Relaxed structures: In0.5625Al0.0625Ga0.375As/In0.125Al0.3125Ga0.5625As0.1875Sb0.8125 on InP(001)

Each layer is strained to the substrate's lattice, and an alloy is one quasirandom cell.

Bulk In0.125Al0.3125Ga0.5625As0.1875Sb0.8125, strained in its (001) plane (5 Al, 3 As, 9 Ga, 2 In and 13 Sb atoms), relaxed in r2SCAN+rVV10:
32
Lattice="8.3226 0 0 0 8.3226 0 0 0 12.555" pbc="T T T"
In 0.004 4.137 0.781
Al 4.158 4.115 0.815
Ga 0.08 0.035 0.873
Ga 4.081 0.041 0.895
As 2.064 0.035 2.366
Sb 6.258 0.035 2.381
Sb 2.146 4.141 2.48
Sb 6.181 4.115 2.499
Al 1.996 1.958 3.949
Al 2.088 6.381 3.85
Al 6.232 6.282 3.979
Ga 6.332 2.023 4.06
As 0.029 2.029 5.474
Sb 4.153 2.036 5.497
Sb 0.04 6.281 5.505
Sb 4.12 6.299 5.531
Al 8.317 4.034 6.922
Ga 0.061 0.102 7.042
Ga 4.175 4.148 7.024
Ga 4.087 0.029 7.132
As 2.066 0.103 8.493
Sb 2.066 4.055 8.52
Sb 6.242 0.02 8.598
Sb 6.262 4.152 8.624
Ga 2.099 1.968 10.071
In 2.093 6.343 10.059
Ga 6.218 2.051 10.208
Ga 6.234 6.282 10.194
Sb 0.042 1.966 11.672
Sb 4.112 2.041 11.753
Sb 8.282 6.364 11.772
Sb 4.203 6.271 11.858

A superlattice of the two layers (11 Al, 29 As, 19 Ga, 18 In and 19 Sb atoms), relaxed in r2SCAN:
96
Lattice="8.3226 0 0 0 8.3226 0 0 0 36.5515" pbc="T T T"
In 0.009 4.063 0.594
In 8.294 0.092 0.712
Al 4.16 4.124 0.731
In 4.189 0.017 0.857
As 2.149 4.133 2.107
As 6.185 4.052 2.144
As 2.038 0.003 2.307
As 6.285 0.105 2.394
Ga 6.239 2.158 3.736
In 6.26 6.164 3.735
In 2.088 2.138 3.783
In 2.067 6.163 3.753
As 4.282 2.183 5.217
As 8.208 2.195 5.213
As 4.169 6.132 5.302
As 8.32 6.126 5.335
In 4.205 0.024 6.705
In 8.28 0.035 6.728
Ga 4.204 4.128 6.71
Ga 8.287 4.121 6.726
As 2.087 4.056 8.026
As 6.243 4.157 8.139
As 2.097 0.1 8.228
As 6.226 8.314 8.34
Ga 2.1 2.143 9.568
Ga 6.232 2.134 9.581
In 2.104 6.177 9.592
Ga 6.234 6.178 9.597
As 0.003 2.122 10.896
As 4.169 2.218 10.96
As 8.218 6.212 11.012
As 4.282 6.108 11.078
In 4.199 0.04 12.419
In 8.278 0.043 12.482
Al 4.214 4.122 12.531
In 8.273 4.126 12.566
As 2.195 4.165 13.919
As 2.105 8.315 13.939
As 6.205 0.112 14.072
As 6.13 4.049 14.102
In 2.119 2.079 15.483
In 2.145 6.241 15.503
In 6.187 6.272 15.543
Ga 6.195 2.047 15.562
As 8.25 1.995 16.922
As 0.023 6.351 17.001
As 4.224 2.063 17.063
As 4.147 6.266 17.194
Ga 0.066 0.031 18.414
Al 4.182 4.124 18.437
In 8.297 4.153 18.399
Ga 4.093 0.051 18.524
As 2.043 0.058 19.936
Sb 6.279 0.015 19.98
Sb 2.145 4.129 20.063
Sb 6.174 4.142 20.134
Al 2.081 6.387 21.407
Al 1.989 1.96 21.538
Ga 6.34 2.02 21.639
Al 6.235 6.295 21.603
As 0.027 2.031 23.059
Sb 4.155 2.036 23.069
Sb 0.057 6.285 23.09
Sb 4.1 6.308 23.108
Al 8.318 4.038 24.497
Ga 0.062 0.105 24.619
Ga 4.172 4.152 24.595
Ga 4.08 0.035 24.707
As 2.063 0.106 26.063
Sb 2.063 4.053 26.092
Sb 6.24 0.022 26.164
Sb 6.263 4.158 26.19
Ga 2.088 1.964 27.638
In 2.088 6.346 27.622
Ga 6.22 2.055 27.771
Ga 6.237 6.287 27.759
Sb 0.04 1.958 29.244
Sb 4.106 2.04 29.3
Sb 8.282 6.381 29.339
Sb 4.201 6.276 29.407
In 0.022 4.144 30.881
Al 4.141 4.117 30.9
Ga 0.072 0.036 31.019
Ga 4.08 0.044 30.995
As 2.085 0.026 32.483
Sb 6.229 0.041 32.508
Sb 6.171 4.102 32.548
Sb 2.157 4.15 32.588
Al 2.013 1.958 34.045
Al 6.191 6.243 34.041
Al 2.127 6.38 33.98
Ga 6.301 2.056 34.161
As 0.028 2.031 35.496
Sb 0.006 6.285 35.514
Sb 4.135 2.098 35.626
Sb 4.151 6.203 35.671
